Relaxed structures: I-43d Bi4Ge3O12(100) on I4/m XeIF7(110)

1 cell of Bi4Ge3O12(100) on 2 of XeIF7(110), with [001] along [1-10]; the film is strained by +0.7% and +0.2% in the plane and +0.0% along its normal. The learned potential PET-MAD placed the film on the substrate, for up to three pairs of terminations. DFT then relaxed up to 6 Å on each side of the interface, with the rest of the substrate held and the rest of the film rigid, and the same atoms of each slab alone.

The interface (28 Bi, 112 F, 21 Ge, 16 I, 84 O and 16 Xe atoms), relaxed in r2SCAN+rVV10:
277
Lattice="7.3976 7.4328 0 -7.468 7.4328 0 0 0 60.48" pbc="T T F"
F 0.687 5.427 7.749
F 0.652 12.86 7.749
F -4.769 7.076 8.339
F 2.663 7.076 8.339
F -4.681 4.686 8.928
F 2.752 4.686 8.928
I -5.923 5.981 9.379
I 1.51 5.981 9.379
F 0.689 4.461 10.246
F 0.654 11.893 10.246
F -6.188 8.682 10.251
F 1.245 8.682 10.251
F -4.727 6.199 10.877
F 2.706 6.199 10.877
F -0.515 6.856 11.306
F -0.551 14.289 11.306
Xe 1.792 1.82 12.105
Xe -1.849 5.569 12.086
Xe 1.756 9.253 12.105
Xe -1.885 13.001 12.086
F -3.219 4.243 12.825
F 4.214 4.243 12.825
F 1.271 4.833 13.006
F -2.645 8.758 12.982
F 4.788 8.758 12.982
F 1.236 12.265 13.006
F -0.812 3.118 13.696
F -4.349 6.645 13.708
F 3.084 6.645 13.708
F -0.847 10.551 13.696
F 2.359 2.401 13.982
F 2.324 9.834 13.982
F -0.868 0.873 14.626
F -6.593 6.576 14.64
F 0.84 6.576 14.64
F -0.903 8.306 14.626
I -2.188 2.184 14.655
I -5.278 5.26 14.656
I 2.155 5.26 14.656
I -2.223 9.617 14.655
F -2.428 5.029 15.405
F 5.005 5.029 15.405
F 0.77 4.349 15.608
F -3.123 8.223 15.608
F 4.31 8.223 15.608
F 0.735 11.781 15.608
F -1.284 2.603 16.287
F -4.859 6.161 16.287
F 2.574 6.161 16.287
F -1.32 10.036 16.287
F 3.18 3.195 16.521
F 3.145 10.628 16.521
Xe 1.849 1.858 17.291
Xe -1.885 5.575 17.291
Xe 5.548 5.575 17.291
Xe 1.814 9.291 17.291
F 0.519 0.522 18.061
F 0.484 7.954 18.061
F 1.09 4.988 18.295
F -2.485 8.546 18.295
F 4.948 8.546 18.295
F 1.055 12.421 18.295
F -0.646 2.926 18.974
F -4.539 6.8 18.974
F 2.893 6.8 18.974
F -0.681 10.358 18.974
F -1.341 6.12 19.177
F 6.091 6.12 19.177
I -1.556 1.548 19.913
F -2.859 2.846 19.913
F -4.609 4.587 19.913
F 2.824 4.587 19.913
I -5.912 5.885 19.913
I 1.52 5.885 19.913
I -1.591 8.981 19.913
F -2.895 10.279 19.913
F 1.306 1.312 20.649
F 1.271 8.745 20.649
F 0.611 4.507 20.852
F -2.964 8.065 20.852
F 4.469 8.065 20.852
F 0.576 11.94 20.852
F -1.125 2.444 21.531
F -5.018 6.319 21.531
F 2.415 6.319 21.531
F -1.16 9.877 21.531
F -0.554 6.911 21.765
F 6.879 6.911 21.765
Xe 1.849 1.858 22.535
Xe -1.885 5.575 22.535
Xe 5.548 5.575 22.535
Xe 1.814 9.291 22.535
F -3.215 4.238 23.305
F 4.218 4.238 23.305
F 1.249 4.83 23.539
F -2.644 8.705 23.539
F 4.789 8.705 23.539
F 1.214 12.263 23.539
F -0.805 3.084 24.217
F -4.38 6.642 24.217
F 3.053 6.642 24.217
F -0.841 10.517 24.217
F 2.393 2.404 24.42
F 2.357 9.837 24.42
F -0.832 0.846 25.11
I -5.242 5.226 25.147
I 2.18 5.231 25.154
F 0.867 6.527 25.228
F -0.905 8.291 25.15
I -2.216 9.593 25.169
I 5.247 9.57 25.17
F 0.827 13.939 25.225
F -2.435 12.393 25.779
F -2.372 4.976 25.889
F 0.822 4.291 26.113
F 4.367 8.149 26.087
F -3.117 8.215 26.13
F 0.813 11.684 26.085
F -1.242 2.488 26.815
F -4.829 6.063 26.811
F 2.625 6.08 26.808
F -1.313 9.999 26.8
F 3.203 10.527 26.955
F -4.168 10.694 27.001
Xe -1.587 13.082 27.508
Xe 1.827 9.187 27.643
Xe -1.792 5.518 27.772
Xe 2.005 2.313 28.262
F 0.49 7.861 28.34
F 4.357 7.791 29.105
F -2.484 8.55 29.108
F -0.679 13.793 29.129
F 0.742 1.442 29.529
F -1.216 6.032 29.612
F -0.425 10.176 29.644
F -2.211 2.726 29.824
I -1.21 8.665 30.523
I 5.423 8.388 30.585
F -2.352 10.02 31.059
F 3.753 8.813 31.264
O 5.196 6.72 31.444
F -2.37 7.677 31.627
F -0.287 9.219 32.106
F -1.451 1.866 32.239
F 2.598 6.353 32.318
Ge 4.221 6.213 32.87
O -2.844 12.054 33.343
O -4.258 6.39 33.431
O 0.021 14.645 33.739
Bi -4.023 10.136 33.933
O 1.671 3.908 34.039
O 4.451 7.375 34.133
Bi -0.395 11.321 34.058
Ge -5.717 6.879 34.262
O -1.059 4.369 34.628
Bi 6.08 8.606 34.737
O 0.967 9.807 34.679
O 3.961 10.176 34.759
O -1.842 9.897 34.858
Bi -3.107 4.992 34.961
O -5.243 8.405 35.076
O 1.436 12.801 35.177
Ge 0.559 4.276 35.315
Ge 2.452 9.781 35.572
O -3.94 10.694 36.004
O -0.927 11.941 35.996
O 1.021 5.767 36.175
Bi -0.167 7.696 36.341
Bi 3.422 6.298 36.419
O 2.268 8.226 36.379
O 0.551 3.01 36.592
Ge -2.196 10.773 36.577
O -1.916 6.309 36.704
O 5.183 7.792 36.686
O 2.446 10.996 36.872
O -7.061 7.715 37.24
Bi -5.295 9.026 37.158
O -4.578 6.435 37.321
Bi 0.982 12.663 37.288
O -1.585 9.424 37.585
O -2.757 12.108 37.737
Ge -3.026 6.165 38.066
Ge 6.279 8 38.064
O 0.162 7.435 38.444
O 3.101 6.701 38.501
O -1.447 2.137 38.782
O -2.707 4.583 38.779
Bi -0.219 3.956 38.933
Bi 3.462 10.197 38.932
O 1.384 2.513 39.379
O 6.189 6.82 39.353
Ge 1.622 7.077 39.364
O -2.945 7.332 39.356
O 1.86 11.641 39.373
Bi 4.752 5.22 39.797
Bi -1.512 8.938 39.795
O -3.332 10.167 39.948
O -0.895 11.421 39.946
O 1.265 5.61 40.263
O 1.974 8.547 40.262
Ge -4.903 9.858 40.675
Ge 0.678 11.73 40.67
O -0.654 3.821 41.066
O 3.892 10.339 41.069
O -5.149 8.292 41.427
O 0.922 13.296 41.422
Bi -0.2 0.252 41.562
Bi -3.953 6.471 41.562
Ge -2.079 3.362 41.982
O 2.399 3.576 41.992
O 5.553 6.314 41.969
O -2.312 7.846 41.97
O 0.842 10.579 41.985
Bi 1.022 5.219 42.403
Bi 2.218 8.938 42.402
O 2.842 6.409 42.538
O 0.4 7.743 42.537
O -1.617 1.933 42.891
O -2.538 4.79 42.894
Ge 4.407 6.154 43.289
Ge -1.163 8.001 43.289
O -4.34 6.721 43.702
O -7.279 7.434 43.7
O -1.482 9.57 44.016
O -2.742 12.016 44.013
Bi -3.971 10.197 44.166
Bi -0.254 11.389 44.166
O 1.895 4.208 44.607
O -1.244 6.82 44.587
Ge -5.811 7.077 44.598
O 4.488 7.332 44.59
O 1.348 9.946 44.613
Bi -1.476 1.505 45.029
Bi -2.681 5.22 45.031
O -0.86 3.988 45.179
O 4.101 10.167 45.181
O -5.459 8.547 45.496
O 1.23 13.043 45.497
Ge 0.714 4.297 45.901
Ge 2.522 9.834 45.897
O -3.505 10.284 46.252
O -0.696 11.298 46.349
O 2.276 8.248 46.564
Bi 3.527 6.437 46.749
O 0.979 5.804 46.755
Bi -0.271 7.599 46.831
O 5.23 7.793 47.079
Ge -2.106 10.734 47.239
O 0.922 3.21 47.292
O 2.346 10.919 47.281
O -1.771 6.026 47.361
O -6.951 7.752 47.606
Bi -5.077 8.824 47.626
Bi 0.974 12.689 47.624
O -4.528 6.448 47.761
O -1.836 9.152 47.979
O 4.626 4.678 48.069
Ge 6.368 7.923 48.438
Ge -3.027 6.04 48.651
O 3.327 7.018 48.789
O 0.3 7.644 48.916
O -1.477 2.037 49.143
Bi 3.645 9.802 49.084
Bi 0.125 4.093 49.208
O -3.109 4.44 49.374
O 6.515 6.557 49.481
O -0.79 11.101 49.582
Ge 1.833 7.167 49.733
O -2.779 7.282 49.814
O 1.421 2.547 49.878
Bi -1.369 8.958 50.089
Bi -2.279 12.438 50.097
O 1.507 5.493 50.198
O -3.329 10.177 50.342
O 2.263 8.643 50.572
Ge 2.617 2.705 51.165
O 2.308 2.821 52.759

The slab of I4/m XeIF7(110) alone (112 F, 16 I and 16 Xe atoms), relaxed in r2SCAN+rVV10:
144
Lattice="7.3976 7.4328 0 -7.468 7.4328 0 0 0 38.4" pbc="T T F"
F 0.687 5.427 7.046
F 0.652 12.86 7.046
F -4.769 7.076 7.636
F 2.663 7.076 7.636
F -4.681 4.686 8.225
F 2.752 4.686 8.225
I -5.923 5.981 8.676
I 1.51 5.981 8.676
F 0.689 4.461 9.543
F -6.188 8.682 9.547
F 1.245 8.682 9.547
F 0.654 11.893 9.543
F -4.727 6.199 10.174
F 2.706 6.199 10.174
F -0.515 6.856 10.603
F -0.551 14.289 10.603
Xe 1.792 1.82 11.402
Xe -1.849 5.569 11.382
Xe 1.756 9.253 11.402
Xe -1.885 13.001 11.382
F -3.219 4.243 12.121
F 4.214 4.243 12.121
F 1.271 4.833 12.303
F -2.645 8.758 12.278
F 4.788 8.758 12.278
F 1.236 12.265 12.303
F -0.812 3.118 12.992
F -4.349 6.645 13.004
F 3.084 6.645 13.004
F -0.847 10.551 12.992
F 2.359 2.401 13.279
F 2.324 9.834 13.279
F -0.868 0.873 13.922
F -6.593 6.576 13.936
F 0.84 6.576 13.936
F -0.903 8.306 13.922
I -2.188 2.184 13.952
I -5.278 5.26 13.952
I 2.155 5.26 13.952
I -2.223 9.617 13.952
F -2.428 5.029 14.702
F 5.005 5.029 14.702
F 0.77 4.349 14.905
F -3.123 8.223 14.905
F 4.31 8.223 14.905
F 0.735 11.781 14.905
F -1.284 2.603 15.584
F -4.859 6.161 15.584
F 2.574 6.161 15.584
F -1.32 10.036 15.584
F 3.18 3.195 15.818
F 3.145 10.628 15.818
Xe 1.849 1.858 16.588
Xe -1.885 5.575 16.588
Xe 5.548 5.575 16.588
Xe 1.814 9.291 16.588
F 0.519 0.522 17.358
F 0.484 7.954 17.358
F 1.09 4.988 17.592
F -2.485 8.546 17.592
F 4.948 8.546 17.592
F 1.055 12.421 17.592
F -0.646 2.926 18.271
F -4.539 6.8 18.271
F 2.893 6.8 18.271
F -0.681 10.358 18.271
F -1.341 6.12 18.474
F 6.091 6.12 18.474
I -1.556 1.548 19.209
F -2.859 2.846 19.209
F -4.609 4.587 19.209
F 2.824 4.587 19.209
I -5.912 5.885 19.209
I 1.52 5.885 19.209
I -1.591 8.981 19.209
F -2.895 10.279 19.209
F 1.306 1.312 19.945
F 1.271 8.745 19.945
F 0.611 4.507 20.148
F -2.964 8.065 20.148
F 4.469 8.065 20.148
F 0.576 11.94 20.148
F -1.125 2.444 20.827
F -5.018 6.319 20.827
F 2.415 6.319 20.827
F -1.16 9.877 20.827
F -0.554 6.911 21.061
F 6.879 6.911 21.061
Xe 1.849 1.858 21.831
Xe -1.885 5.575 21.831
Xe 5.548 5.575 21.831
Xe 1.814 9.291 21.831
F -3.215 4.238 22.601
F 4.218 4.238 22.601
F 1.249 4.83 22.835
F -2.644 8.705 22.835
F 4.789 8.705 22.835
F 1.214 12.263 22.835
F -0.805 3.084 23.514
F -4.38 6.642 23.514
F 3.053 6.642 23.514
F -0.841 10.517 23.514
F 2.393 2.404 23.717
F 2.357 9.837 23.717
F -0.858 0.871 24.454
I -5.277 5.253 24.456
I 2.158 5.252 24.455
F -6.582 6.558 24.481
F 0.852 6.555 24.476
F -0.897 8.303 24.452
I -2.213 9.6 24.462
I 5.22 9.599 24.463
F -2.392 5.035 25.185
F -2.426 12.442 25.183
F 0.781 4.337 25.402
F -3.112 8.212 25.407
F 4.319 8.203 25.393
F 0.748 11.763 25.403
F -1.279 2.578 26.093
F -4.864 6.117 26.111
F 2.575 6.116 26.109
F -1.321 10.007 26.096
F -4.276 10.592 26.268
F 3.163 10.59 26.262
Xe 1.82 1.831 27.004
Xe 1.795 9.255 26.983
Xe -1.838 5.613 27.065
Xe -1.864 13.03 27.057
F 0.46 7.969 27.726
F 0.471 0.555 27.754
F 4.82 8.589 28.193
F -2.621 8.691 28.324
F -0.639 2.91 28.902
F -1.314 6.174 28.907
F 6.131 6.166 28.896
F -0.587 10.365 28.885
I -1.439 8.922 29.815
I 5.856 8.898 29.776
F 4.59 10.216 29.984
F -2.633 10.271 30.175
F 4.568 7.908 30.74
F -2.656 7.939 30.874
F -0.917 2.165 31.418
F -0.636 9.559 31.407

The strained slab of I-43d Bi4Ge3O12(100) alone (28 Bi, 21 Ge and 84 O atoms), relaxed in r2SCAN+rVV10:
133
Lattice="7.3976 7.4328 0 -7.468 7.4328 0 0 0 35.84" pbc="T T F"
O 4.771 6.372 7.145
Ge 4.711 6.106 8.749
O -4.167 6.371 9.434
O -2.725 12.044 9.629
O 0.051 14.548 9.732
Bi -3.948 10.124 9.906
O 1.769 3.919 10.02
O 4.572 7.322 10.014
Bi -0.311 11.2 10.045
Ge -5.663 6.826 10.225
O -0.982 4.354 10.59
O 1.086 9.689 10.575
Bi 6.126 8.552 10.712
O 4.06 10.117 10.77
Bi -3.041 4.965 10.939
O -1.758 9.778 10.859
O -5.228 8.378 11.017
O 1.508 12.733 11.129
Ge 0.626 4.235 11.285
Ge 2.533 9.703 11.532
O -3.864 10.616 11.988
O -0.773 11.78 12.001
O 1.101 5.714 12.164
Bi -0.098 7.64 12.313
O 2.358 8.149 12.339
Bi 3.48 6.215 12.351
O 0.62 2.96 12.552
O 5.274 7.736 12.625
Ge -2.118 10.685 12.556
O -1.819 6.241 12.674
O 2.458 10.899 12.844
Bi -5.227 8.967 13.11
O -4.471 6.357 13.229
O -6.984 7.657 13.215
Bi 1.058 12.603 13.25
O -1.538 9.331 13.567
O -2.657 12.052 13.686
Ge -2.945 6.107 14.027
Ge 6.354 7.941 14.025
O 3.158 6.619 14.448
O 0.226 7.382 14.415
O -1.38 2.077 14.743
O -2.64 4.523 14.74
Bi -0.152 3.896 14.893
Bi 3.529 10.137 14.893
O 1.451 2.453 15.34
O 6.256 6.76 15.314
Ge 1.689 7.017 15.325
O -2.878 7.272 15.317
O 1.927 11.581 15.334
Bi 4.819 5.159 15.758
Bi -1.445 8.877 15.756
O -3.265 10.107 15.909
O -0.828 11.361 15.907
O 1.332 5.55 16.224
O 2.041 8.487 16.223
Ge -4.836 9.797 16.636
Ge 0.745 11.669 16.63
O -0.587 3.76 17.027
O 3.959 10.279 17.029
O -5.082 8.231 17.388
O 0.989 13.236 17.383
Bi -0.133 0.191 17.523
Bi -3.886 6.411 17.523
Ge -2.012 3.302 17.943
O 5.62 6.253 17.93
O -2.245 7.785 17.931
O 0.909 10.519 17.946
O 2.466 3.515 17.953
Bi 1.089 5.159 18.364
Bi 2.285 8.877 18.363
O 2.909 6.348 18.499
O 0.467 7.683 18.498
O -1.55 1.873 18.852
O -2.471 4.73 18.855
Ge 4.474 6.094 19.25
Ge -1.096 7.94 19.25
O -4.274 6.66 19.663
O -7.212 7.374 19.661
O -1.415 9.51 19.977
O -2.675 11.956 19.973
Bi -3.904 10.137 20.126
Bi -0.187 11.328 20.127
O -1.177 6.76 20.548
O 1.962 4.148 20.568
Ge -5.744 7.017 20.559
O 4.554 7.272 20.55
O 1.415 9.885 20.574
Bi -1.41 1.445 20.99
Bi -2.614 5.159 20.991
O -0.793 3.928 21.14
O 4.168 10.107 21.142
O -5.392 8.487 21.456
O 1.297 12.983 21.458
Ge 0.781 4.237 21.861
Ge 2.589 9.774 21.858
O -3.439 10.223 22.213
O -0.629 11.238 22.31
O 2.343 8.188 22.525
O 1.046 5.744 22.716
Bi 3.594 6.376 22.71
Bi -0.204 7.538 22.792
O 5.296 7.733 23.039
Ge -2.039 10.674 23.199
O 2.413 10.858 23.241
O 0.989 3.15 23.253
O -1.704 5.966 23.322
O -6.884 7.691 23.567
Bi -5.011 8.763 23.587
Bi 1.041 12.629 23.585
O -4.461 6.388 23.722
O -1.769 9.091 23.94
O -2.775 12.05 24.03
Ge 6.435 7.863 24.398
Ge -2.96 5.98 24.611
O 3.394 6.957 24.749
O 0.366 7.583 24.877
Bi 3.712 9.742 25.045
O -1.41 1.976 25.104
Bi 0.192 4.032 25.169
O -3.042 4.379 25.335
O -0.886 13.93 25.442
O -0.723 11.041 25.543
Ge 1.9 7.107 25.694
O 1.488 2.486 25.838
O -2.712 7.222 25.775
Bi -1.302 8.897 26.05
Bi -2.212 12.377 26.058
O 1.574 5.433 26.159
O -3.263 10.117 26.302
O 2.33 8.582 26.533
Ge -4.784 10.077 27.126
O 2.375 2.761 28.72
